Relaxed structures from a DFT study of SiCl adsorbed on Si-terminated C54-TiSi2(111) precovered with 17.6 Si per nm²

They can include metastable forms and reference structures, such as a clean host or a free molecule. Learned potentials proposed many of the starting structures, and made any amorphous part.

A slab (ClSi73Ti24), relaxed in rev-vdW-DF2 with the first 30 atoms held:
98
Lattice="11.8869 0 0 -3.2621 11.4608 0 0 0 25" pbc="T T F"
Si 0.07 2.651 6
Si 6.014 2.651 6
Si 2.945 6.471 6
Si 8.889 6.471 6
Si -0.123 10.292 6
Si 5.82 10.292 6
Si 3.042 1.896 6.934
Si 8.986 1.896 6.934
Si -0.026 5.716 6.934
Si 5.917 5.716 6.934
Si 2.849 9.536 6.934
Si 8.792 9.536 6.934
Ti 5.072 0.384 7.256
Ti 11.016 0.384 7.256
Ti 2.004 4.204 7.256
Ti 7.947 4.204 7.256
Ti -1.065 8.024 7.256
Ti 4.879 8.024 7.256
Ti -0.968 3.448 8.19
Ti 4.975 3.448 8.19
Ti 1.907 7.269 8.19
Ti 7.85 7.269 8.19
Ti -1.162 11.089 8.19
Ti 4.782 11.089 8.19
Si 1.062 1.936 8.512
Si 7.005 1.936 8.512
Si 3.937 5.757 8.512
Si 9.88 5.757 8.512
Si 0.868 9.577 8.512
Si 6.812 9.577 8.512
Si 3.987 1.198 9.42
Si 9.942 1.211 9.429
Si 0.927 5.044 9.422
Si 6.86 5.024 9.418
Si -2.129 8.842 9.4
Si 3.79 8.855 9.415
Si 2.888 3.449 9.623
Si -0.14 7.289 9.71
Si 5.74 7.291 9.689
Si 2.702 11.125 9.713
Si 8.645 11.089 9.695
Si 8.851 3.494 9.752
Si -0.015 2.7 10.615
Si 2.859 6.51 10.618
Si 8.868 6.494 10.637
Si -0.238 10.315 10.621
Si 5.973 2.694 10.652
Si 5.69 10.315 10.652
Ti 7.739 8.768 10.948
Ti 4.89 4.974 11.038
Ti 1.798 8.842 11.02
Ti 1.978 1.153 11.051
Ti 7.965 1.179 11.092
Ti -0.992 5.016 11.155
Ti 1.933 4.207 11.816
Ti 4.877 0.402 11.932
Ti -1.161 8.02 11.938
Ti 10.92 0.396 11.966
Si 3.917 2.718 11.966
Si 6.849 6.553 11.978
Ti 4.755 7.965 12.045
Si 9.913 2.734 12.118
Ti 7.855 4.185 12.113
Si -2.252 10.3 12.075
Si 0.986 6.59 12.195
Si 3.696 10.368 12.155
Si 6.626 9.676 12.969
Si 0.885 2.212 13.123
Si 6.781 1.822 13.236
Si 3.588 5.79 13.164
Si 0.606 9.685 13.195
Si 8.558 8.096 13.29
Si 9.982 5.908 13.354
Si 2.619 8.178 13.365
Si 2.603 0.324 13.541
Si 8.819 0.407 13.486
Si 5.651 4.15 13.523
Si 0.195 4.642 13.679
Si 7.412 5.875 14.245
Si 4.297 1.794 14.316
Si -2.887 11.054 14.333
Si 2.697 3.593 14.369
Si 10.787 1.512 14.474
Si 9.212 3.407 14.468
Si -0.569 7.946 14.472
Si 3.811 10.472 14.587
Si 5.241 6.716 14.693
Si 1.435 6.635 14.842
Si 5.627 8.97 15.053
Si 7.021 3.168 15.301
Si 1.666 9.067 15.416
Si 8.034 9.138 15.384
Si 0.509 3.099 15.492
Si 6.125 1.006 15.604
Si 9.267 5.554 15.645
Si 3.392 5.489 15.745
Si -2.088 7.806 16.268
Cl -1.324 8.154 18.171

A slab (ClSi73Ti24), relaxed in rev-vdW-DF2 with the first 30 atoms held:
98
Lattice="11.8869 0 0 -3.2621 11.4608 0 0 0 25" pbc="T T F"
Si 0.07 2.651 6
Si 6.014 2.651 6
Si 2.945 6.471 6
Si 8.889 6.471 6
Si -0.123 10.292 6
Si 5.82 10.292 6
Si 3.042 1.896 6.934
Si 8.986 1.896 6.934
Si -0.026 5.716 6.934
Si 5.917 5.716 6.934
Si 2.849 9.536 6.934
Si 8.792 9.536 6.934
Ti 5.072 0.384 7.256
Ti 11.016 0.384 7.256
Ti 2.004 4.204 7.256
Ti 7.947 4.204 7.256
Ti -1.065 8.024 7.256
Ti 4.879 8.024 7.256
Ti -0.968 3.448 8.19
Ti 4.975 3.448 8.19
Ti 1.907 7.269 8.19
Ti 7.85 7.269 8.19
Ti -1.162 11.089 8.19
Ti 4.782 11.089 8.19
Si 1.062 1.936 8.512
Si 7.005 1.936 8.512
Si 3.937 5.757 8.512
Si 9.88 5.757 8.512
Si 0.868 9.577 8.512
Si 6.812 9.577 8.512
Si 4.017 1.2 9.419
Si 0.957 5.025 9.447
Si 6.874 5.019 9.431
Si -2.114 8.83 9.428
Si 3.795 8.851 9.448
Si 9.944 1.198 9.454
Si 2.9 3.444 9.668
Si 8.852 3.453 9.745
Si -0.128 7.26 9.711
Si 5.752 7.278 9.667
Si 2.726 11.114 9.739
Si 8.668 11.065 9.682
Si 2.799 6.487 10.6
Si 8.819 6.524 10.606
Si -0.213 10.315 10.62
Si 5.67 10.306 10.628
Si -0.036 2.655 10.66
Si 5.965 2.707 10.668
Ti 2.022 1.157 11.016
Ti -1.065 4.982 11.019
Ti 7.733 8.806 11.001
Ti 7.967 1.184 11.129
Ti 4.895 5.002 11.059
Ti 1.787 8.829 11.076
Ti 10.933 0.321 11.898
Ti 4.9 0.394 11.937
Ti 1.923 4.192 11.926
Ti -1.12 8.007 11.903
Ti 4.728 7.978 11.926
Si 3.931 2.731 12.042
Ti 7.84 4.194 12.021
Si 6.807 6.584 12.024
Si -2.203 10.307 12.088
Si 9.953 2.718 12.298
Si 3.745 10.384 12.287
Si 1.003 6.594 12.396
Si 0.779 1.879 13.108
Si 3.506 5.899 13.125
Si 9.757 5.909 13.085
Si 6.517 9.589 13.123
Si 6.792 1.801 13.287
Si -0.199 4.523 13.349
Si 8.627 8.165 13.338
Si 0.549 9.63 13.272
Si 2.71 8.267 13.426
Si 2.652 0.286 13.489
Si 8.905 0.415 13.457
Si 5.729 4.437 13.514
Si 4.293 1.752 14.341
Si 7.649 5.976 14.331
Si 3.08 3.784 14.382
Si 5.457 7.168 14.438
Si -3.085 11.286 14.383
Si -0.741 7.564 14.584
Si 9.488 3.199 14.688
Si 3.598 10.696 14.781
Si 0.851 3.318 15.017
Si 7.139 3.403 15.13
Si 1.596 6.911 15.202
Si 1.708 9.295 15.422
Si 10.095 0.978 15.458
Si 9.801 5.484 15.539
Si 6.762 8.912 15.474
Si 9.171 9.104 15.45
Si 6.13 1.314 15.72
Si 3.752 5.733 15.663
Si 5.431 10.675 16.288
Cl 4.937 10.513 18.32

A slab (ClSi73Ti24), relaxed in rev-vdW-DF2 with the first 30 atoms held:
98
Lattice="11.8869 0 0 -3.2621 11.4608 0 0 0 25" pbc="T T F"
Si 0.07 2.651 6
Si 6.014 2.651 6
Si 2.945 6.471 6
Si 8.889 6.471 6
Si -0.123 10.292 6
Si 5.82 10.292 6
Si 3.042 1.896 6.934
Si 8.986 1.896 6.934
Si -0.026 5.716 6.934
Si 5.917 5.716 6.934
Si 2.849 9.536 6.934
Si 8.792 9.536 6.934
Ti 5.072 0.384 7.256
Ti 11.016 0.384 7.256
Ti 2.004 4.204 7.256
Ti 7.947 4.204 7.256
Ti -1.065 8.024 7.256
Ti 4.879 8.024 7.256
Ti -0.968 3.448 8.19
Ti 4.975 3.448 8.19
Ti 1.907 7.269 8.19
Ti 7.85 7.269 8.19
Ti -1.162 11.089 8.19
Ti 4.782 11.089 8.19
Si 1.062 1.936 8.512
Si 7.005 1.936 8.512
Si 3.937 5.757 8.512
Si 9.88 5.757 8.512
Si 0.868 9.577 8.512
Si 6.812 9.577 8.512
Si 4 1.206 9.415
Si 9.941 1.21 9.434
Si 0.932 5.037 9.426
Si 6.851 5.02 9.428
Si -2.13 8.845 9.413
Si 3.793 8.865 9.423
Si 2.892 3.459 9.697
Si 8.85 3.486 9.732
Si -0.153 7.284 9.669
Si 5.758 7.28 9.67
Si 2.704 11.129 9.72
Si 8.65 11.083 9.709
Si 2.896 6.544 10.574
Si 8.823 6.511 10.597
Si -0.195 10.286 10.635
Si 5.721 10.337 10.626
Si -0.005 2.695 10.666
Si 5.944 2.707 10.654
Ti 2.012 1.111 11.01
Ti 7.729 8.776 10.982
Ti 7.951 1.204 11.087
Ti -1.044 4.996 11.082
Ti 4.874 4.988 11.087
Ti 1.844 8.861 11.113
Ti -1.115 7.99 11.883
Ti 4.724 7.974 11.91
Ti 4.9 0.379 11.967
Ti 10.918 0.359 12.007
Si 3.902 2.69 12.049
Ti 1.915 4.203 11.963
Ti 7.827 4.209 12.029
Si 0.959 6.545 12.028
Si 6.82 6.593 12.025
Si 9.893 2.75 12.146
Si -2.214 10.264 12.086
Si 3.784 10.419 12.108
Si 0.897 1.986 13.024
Si 9.675 5.905 13.12
Si 3.352 6.063 13.138
Si 6.583 9.608 13.073
Si 6.791 1.882 13.264
Si 8.673 8.167 13.314
Si 0.564 9.569 13.304
Si 8.831 0.434 13.424
Si 2.59 0.234 13.538
Si 5.706 4.142 13.587
Si -0.073 4.873 13.589
Si 2.866 8.585 13.611
Si 7.388 5.775 14.281
Si -0.107 7.198 14.252
Si 4.217 1.629 14.416
Si 3.181 3.789 14.358
Si 5.343 6.981 14.404
Si -2.874 11.082 14.375
Si 10.794 1.55 14.543
Si 9.113 3.342 14.525
Si 4.142 10.441 14.65
Si 0.872 3.29 14.991
Si 6.922 3.035 15.447
Si 2.078 7.265 15.383
Si 6.046 8.999 15.358
Si 6.117 0.831 15.535
Si 9.391 5.551 15.488
Si 8.466 9.054 15.495
Si 3.815 5.658 15.769
Si 0.568 9.096 15.767
Si -1.532 7.766 16.233
Cl -1.127 7.348 18.256

A slab (ClSi73Ti24), relaxed in rev-vdW-DF2 with the first 30 atoms held:
98
Lattice="11.8869 0 0 -3.2621 11.4608 0 0 0 25" pbc="T T F"
Si 0.07 2.651 6
Si 6.014 2.651 6
Si 2.945 6.471 6
Si 8.889 6.471 6
Si -0.123 10.292 6
Si 5.82 10.292 6
Si 3.042 1.896 6.934
Si 8.986 1.896 6.934
Si -0.026 5.716 6.934
Si 5.917 5.716 6.934
Si 2.849 9.536 6.934
Si 8.792 9.536 6.934
Ti 5.072 0.384 7.256
Ti 11.016 0.384 7.256
Ti 2.004 4.204 7.256
Ti 7.947 4.204 7.256
Ti -1.065 8.024 7.256
Ti 4.879 8.024 7.256
Ti -0.968 3.448 8.19
Ti 4.975 3.448 8.19
Ti 1.907 7.269 8.19
Ti 7.85 7.269 8.19
Ti -1.162 11.089 8.19
Ti 4.782 11.089 8.19
Si 1.062 1.936 8.512
Si 7.005 1.936 8.512
Si 3.937 5.757 8.512
Si 9.88 5.757 8.512
Si 0.868 9.577 8.512
Si 6.812 9.577 8.512
Si 3.993 1.197 9.417
Si 9.943 1.211 9.432
Si 0.94 5.03 9.427
Si 6.873 5.034 9.429
Si -2.134 8.837 9.412
Si 3.804 8.843 9.42
Si 2.904 3.451 9.651
Si 8.847 3.489 9.726
Si -0.15 7.266 9.684
Si 5.766 7.297 9.708
Si 2.699 11.099 9.694
Si 8.642 11.085 9.702
Si -0.002 2.703 10.637
Si 5.96 2.7 10.638
Si 2.866 6.505 10.611
Si 8.847 6.493 10.649
Si -0.262 10.301 10.619
Si 5.71 10.299 10.692
Ti 1.775 8.806 10.97
Ti 7.771 8.787 11.005
Ti 2.001 1.161 11.07
Ti 7.946 1.17 11.075
Ti -0.998 5.015 11.114
Ti 4.905 4.987 11.052
Ti 4.874 0.387 11.909
Ti 1.935 4.171 11.867
Ti -1.171 8.01 11.889
Ti 10.891 0.394 11.959
Si 3.943 2.731 12.016
Ti 4.773 8.003 12.04
Si 9.88 2.743 12.066
Ti 7.852 4.198 12.056
Si 6.867 6.573 12.061
Si 3.644 10.357 12.104
Si 0.977 6.573 12.185
Si -2.259 10.318 12.152
Si 3.585 5.855 13.129
Si 0.593 9.614 13.126
Si 6.719 9.644 13.11
Si 6.766 1.867 13.202
Si 0.87 2.033 13.159
Si 10.079 5.924 13.343
Si 2.601 8.193 13.33
Si 8.717 0.296 13.418
Si 2.758 0.315 13.492
Si 5.709 4.305 13.489
Si 8.65 8.154 13.49
Si 0.214 4.586 13.706
Si 10.39 1.584 14.346
Si 7.588 5.989 14.329
Si 4.426 1.704 14.36
Si 2.978 3.607 14.359
Si 9.184 3.581 14.376
Si -0.7 7.978 14.519
Si 3.662 10.41 14.529
Si 5.337 6.825 14.587
Si -2.298 10.712 14.647
Si 1.408 6.633 14.808
Si 5.569 9.076 15.046
Si 7.019 3.263 15.228
Si 0.914 2.989 15.358
Si 1.601 9.069 15.374
Si 6.292 1.034 15.634
Si 3.505 5.581 15.656
Si 9.585 5.579 15.686
Si 9.282 8.68 15.796
Si -0.016 0.947 16.006
Cl 11.159 0.468 17.906

A slab (ClSi73Ti24), relaxed in rev-vdW-DF2 with the first 30 atoms held:
98
Lattice="11.8869 0 0 -3.2621 11.4608 0 0 0 25" pbc="T T F"
Si 0.07 2.651 6
Si 6.014 2.651 6
Si 2.945 6.471 6
Si 8.889 6.471 6
Si -0.123 10.292 6
Si 5.82 10.292 6
Si 3.042 1.896 6.934
Si 8.986 1.896 6.934
Si -0.026 5.716 6.934
Si 5.917 5.716 6.934
Si 2.849 9.536 6.934
Si 8.792 9.536 6.934
Ti 5.072 0.384 7.256
Ti 11.016 0.384 7.256
Ti 2.004 4.204 7.256
Ti 7.947 4.204 7.256
Ti -1.065 8.024 7.256
Ti 4.879 8.024 7.256
Ti -0.968 3.448 8.19
Ti 4.975 3.448 8.19
Ti 1.907 7.269 8.19
Ti 7.85 7.269 8.19
Ti -1.162 11.089 8.19
Ti 4.782 11.089 8.19
Si 1.062 1.936 8.512
Si 7.005 1.936 8.512
Si 3.937 5.757 8.512
Si 9.88 5.757 8.512
Si 0.868 9.577 8.512
Si 6.812 9.577 8.512
Si 3.996 1.186 9.441
Si 0.959 5.01 9.415
Si 6.913 5.037 9.404
Si -2.132 8.826 9.439
Si 3.785 8.859 9.429
Si 9.958 1.19 9.452
Si 2.901 3.432 9.728
Si 8.871 3.437 9.704
Si -0.16 7.271 9.672
Si 5.769 7.28 9.668
Si 2.722 11.117 9.73
Si 8.673 11.072 9.724
Si 5.92 2.648 10.646
Si 2.825 6.52 10.645
Si -0.213 10.275 10.648
Si 5.742 10.322 10.615
Si -0.02 2.679 10.725
Si 8.766 6.471 10.68
Ti -1.061 4.976 10.934
Ti 4.889 4.96 10.919
Ti 2.02 1.122 11.053
Ti 7.986 1.224 11.12
Ti 7.768 8.788 11.055
Ti 1.858 8.837 11.166
Ti 7.81 4.226 11.861
Ti -1.202 7.965 11.906
Ti 4.701 8.05 11.876
Ti 10.913 0.337 11.98
Ti 4.919 0.369 11.988
Ti 1.885 4.22 11.986
Si 0.777 6.512 12.093
Si 6.715 6.578 12.099
Si 3.819 10.449 12.118
Si 3.905 2.732 12.19
Si -2.182 10.293 12.198
Si 9.882 2.799 12.306
Si 3.847 5.906 12.926
Si 0.856 2.036 13.057
Si 6.546 9.52 13.112
Si 5.697 4.268 13.233
Si 0.456 9.556 13.227
Si 6.833 2.059 13.28
Si 10.071 5.4 13.254
Si 8.822 0.352 13.49
Si 2.765 0.364 13.598
Si 8.688 8.063 13.563
Si 2.841 8.932 13.812
Si 7.873 5.777 14.065
Si 1.754 5.867 14.136
Si -0.491 7.385 14.412
Si 11.033 1.104 14.546
Si 4.83 7.522 14.546
Si -2.545 10.82 14.624
Si 4.878 1.185 14.681
Si 3.483 3.171 14.689
Si 1.121 3.686 14.74
Si 9.733 3.023 14.874
Si 4.226 10.611 15.09
Si 4.704 5.136 15.286
Si -0.865 4.978 15.528
Si 6.241 9.199 15.459
Si 7.528 2.367 15.563
Si 0.66 9.077 15.668
Si 2.518 7.391 15.786
Si 8.746 8.854 15.84
Si 6.92 4.659 15.904
Si 6.263 0.546 16.613
Cl 7.474 5.427 17.769

A slab (Si72Ti24), relaxed in rev-vdW-DF2 with the first 30 atoms held:
96
Lattice="11.8869 0 0 -3.2621 11.4608 0 0 0 25" pbc="T T F"
Si 0.07 2.651 6
Si 6.014 2.651 6
Si 2.945 6.471 6
Si 8.889 6.471 6
Si -0.123 10.292 6
Si 5.82 10.292 6
Si 3.042 1.896 6.934
Si 8.986 1.896 6.934
Si -0.026 5.716 6.934
Si 5.917 5.716 6.934
Si 2.849 9.536 6.934
Si 8.792 9.536 6.934
Ti 5.072 0.384 7.256
Ti 11.016 0.384 7.256
Ti 2.004 4.204 7.256
Ti 7.947 4.204 7.256
Ti -1.065 8.024 7.256
Ti 4.879 8.024 7.256
Ti -0.968 3.448 8.19
Ti 4.975 3.448 8.19
Ti 1.907 7.269 8.19
Ti 7.85 7.269 8.19
Ti -1.162 11.089 8.19
Ti 4.782 11.089 8.19
Si 1.062 1.936 8.512
Si 7.005 1.936 8.512
Si 3.937 5.757 8.512
Si 9.88 5.757 8.512
Si 0.868 9.577 8.512
Si 6.812 9.577 8.512
Si 3.993 1.2 9.415
Si 9.952 1.207 9.429
Si 0.936 5.037 9.423
Si 6.867 5.022 9.432
Si -2.131 8.829 9.411
Si 3.798 8.85 9.424
Si 2.895 3.448 9.624
Si -0.141 7.27 9.687
Si 5.755 7.287 9.713
Si 2.7 11.116 9.72
Si 8.644 11.074 9.692
Si 8.856 3.483 9.757
Si -0.028 2.693 10.624
Si 5.965 2.694 10.648
Si 2.857 6.515 10.614
Si -0.249 10.316 10.609
Si 8.833 6.474 10.65
Si 5.713 10.295 10.697
Ti 1.989 1.171 11.029
Ti 1.778 8.835 10.996
Ti 7.761 8.763 10.991
Ti 7.984 1.174 11.083
Ti -0.994 5.017 11.138
Ti 4.897 4.986 11.057
Ti 1.927 4.203 11.81
Ti -1.173 8.014 11.871
Ti 4.85 0.398 11.959
Ti 10.931 0.373 11.954
Si 3.929 2.738 11.977
Si 9.899 2.733 12.138
Ti 7.812 4.169 12.079
Si 6.846 6.553 12.078
Ti 4.748 7.98 12.055
Si -2.227 10.306 12.087
Si 3.673 10.38 12.133
Si 0.976 6.598 12.215
Si 0.866 2.174 13.106
Si 6.685 9.623 13.084
Si 6.829 1.818 13.207
Si 3.519 5.823 13.156
Si 0.534 9.65 13.156
Si 10.005 5.945 13.316
Si 8.626 8.148 13.45
Si 2.573 8.216 13.361
Si 2.632 0.372 13.517
Si 8.841 0.359 13.478
Si 5.621 4.188 13.535
Si 0.172 4.629 13.632
Si 4.319 1.884 14.318
Si 7.556 5.886 14.333
Si 9.378 3.46 14.449
Si 2.644 3.617 14.394
Si -2.691 10.912 14.441
Si 10.876 1.334 14.491
Si 5.29 6.734 14.611
Si -0.794 8.039 14.552
Si 3.672 10.428 14.552
Si 1.311 6.703 14.846
Si 5.533 9.005 15.007
Si 7.148 3.258 15.176
Si 1.575 9.129 15.38
Si 6.189 1.08 15.533
Si 0.417 3.117 15.471
Si 3.35 5.567 15.683
Si 9.601 5.582 15.669
Si 9.095 8.861 15.705
